Relaxed structures: Ag4BN2Cl

In Ag4BN2Cl, every Ag atom was replaced by Li, Cu or Au. Each began in the structure of Ag4BN2Cl, and the atoms and the lattice relaxed within its symmetry.

Au4BN2Cl (P4/mmm), held on the lattice of Ag4BN2Cl, relaxed in PBEsol (VASP):
{"group": "P4/mmm", "cell": {"a": 4.401, "c": 6.399}, "sites": [["Au", "4i", 0, 0.5, 0.2125], ["B", "1d", 0.5, 0.5, 0.5], ["Cl", "1b", 0, 0, 0.5], ["N", "2h", 0.5, 0.5, 0.2838]]}
